Relaxed point defects in BaHgS2 (Pmc21)

Each is one defect in a periodic cell, named by the atoms that it adds and removes. Nearby atoms may have rearranged, and its site needn't be the most stable one. Unless it was free, the lattice is the bulk crystal's, which may come from another functional.

One Hg vacancy (Ba16Hg15S32), relaxed in r2SCAN+rVV10:
63
Lattice="-8.4377 0 7.3358 8.4377 0 7.3358 0 14.3632 14.6716" pbc="T T T"
S 1.651 0.914 2.497
S 0.613 2.328 3.665
Ba 4.199 1.472 7.308
Ba 0.02 1.384 7.354
Ba -4.248 1.519 7.405
S -2.06 3.744 8.093
S 2.077 3.753 8.1
S 6.243 0.089 9.288
S -2.139 0.239 9.367
S 2.108 0.233 9.397
Ba 4.229 5.629 9.681
Ba -0.004 5.652 9.717
Ba -4.192 5.586 9.751
Hg 6.473 2.009 10.912
Hg -2.095 2.056 11.04
Hg 2.211 2.068 11.057
S 4.435 3.132 11.812
S 0.104 3.217 11.817
S 2.142 6.802 11.788
S -4.03 3.309 11.948
S -2.088 6.805 11.856
Hg -2.321 4.917 13.338
Hg 2.131 5.126 13.422
Ba -4.218 8.75 13.356
Ba -0.035 8.75 13.373
Ba 4.203 8.767 13.392
Hg -6.268 5.046 13.49
Hg 6.307 5.085 13.516
Ba -0.109 1.556 14.676
Hg -2.179 12.342 14.746
Hg 2.019 12.27 14.679
S 2.141 3.814 15.346
S -2.154 3.816 15.481
S -6.339 7.645 15.502
S -2.112 7.632 15.528
S 2.1 7.625 15.511
S 6.305 7.635 15.498
S 4.174 11.239 15.544
S -4.232 11.078 15.589
S -0.032 11.151 15.559
Ba 0.029 5.567 16.93
Hg -6.343 9.324 17.163
Hg -2.131 9.296 17.189
Hg 2.083 9.305 17.157
Hg 6.286 9.309 17.164
Ba -4.258 12.918 18.395
Ba -0.077 12.934 18.413
Ba 4.15 12.977 18.384
S -2.058 6.683 19.149
S -6.362 10.613 19.146
S 2.083 10.612 19.11
S 6.269 10.645 19.102
S 2.08 6.685 19.158
S -2.142 10.594 19.156
S 6.298 14.109 20.341
S 2.082 14.067 20.421
S -2.175 14.172 20.403
S -6.363 14.198 20.5
Ba -0.006 8.747 20.703
Hg -2.079 12.325 22.051
Hg 2.154 12.275 22.063
S -0.018 11.14 22.892
Ba -0.022 12.924 25.71
